Relaxed structures from a DFT study of one Ga atom on free-standing monolayer 1H-WS2 with a vacancy of one W and all its six S neighbours

They can include metastable forms and reference structures, such as a clean host or a free molecule. Learned potentials proposed many of the starting structures, and made any amorphous part.

A slab (GaS48W26, net moment 1 μB), relaxed in r2SCAN+rVV10:
75
Lattice="14.2655 8.2362 0 -14.2655 8.2362 0 0 0 17" pbc="T T F"
S -4.738 4.541 6.948
S 4.736 4.54 6.948
S -6.367 7.325 6.948
S -3.16 7.295 6.948
S -0.001 7.29 6.944
S 3.158 7.295 6.947
S 6.365 7.325 6.946
S 9.643 7.35 6.95
S -11.262 9.967 6.949
S 11.26 9.968 6.948
S -7.964 10.066 6.947
S -4.737 10.085 6.947
S 1.559 10.104 6.95
S 4.736 10.085 6.947
S 7.962 10.066 6.947
S -6.317 12.823 6.943
S 6.315 12.824 6.943
S -0.001 13.043 6.948
S -1.546 4.437 6.953
S 1.545 4.436 6.953
S -9.645 7.35 6.951
S -1.561 10.104 6.95
S -3.076 12.91 6.951
S 3.074 12.911 6.952
Ga -0.001 0.017 8.499
W -1.424 2.615 8.5
W 1.423 2.614 8.5
W -3.146 5.437 8.5
W -0.001 5.426 8.5
W 3.145 5.438 8.5
W -6.346 5.482 8.501
W 6.344 5.483 8.5
W 9.56 5.518 8.5
W -11.282 8.148 8.5
W 11.281 8.148 8.499
W -7.982 8.24 8.501
W -4.755 8.235 8.501
W -1.576 8.236 8.501
W 1.574 8.236 8.5
W 4.753 8.235 8.5
W 7.98 8.24 8.499
W -9.574 10.942 8.5
W 9.572 10.943 8.5
W -6.344 10.988 8.5
W -3.138 11.028 8.5
W 3.136 11.028 8.5
W 6.342 10.988 8.5
W -0.001 11.072 8.5
W 4.704 13.754 8.501
W -1.578 13.948 8.5
W 1.576 13.948 8.5
S -1.546 4.436 10.047
S 1.545 4.436 10.047
S -9.645 7.35 10.05
S 9.644 7.35 10.049
S -3.076 12.911 10.049
S 3.074 12.911 10.049
S -4.737 4.54 10.053
S 4.736 4.541 10.052
S 7.949 4.588 10.057
S -6.367 7.325 10.054
S -3.16 7.295 10.053
S -0.001 7.29 10.056
S 3.159 7.295 10.052
S 6.365 7.325 10.052
S -11.262 9.967 10.052
S 11.26 9.967 10.051
S -7.964 10.066 10.054
S -4.737 10.085 10.054
S -1.561 10.104 10.051
S 1.559 10.104 10.051
S 4.736 10.085 10.053
S 7.962 10.066 10.053
S 6.315 12.823 10.057
S -0.001 13.044 10.053
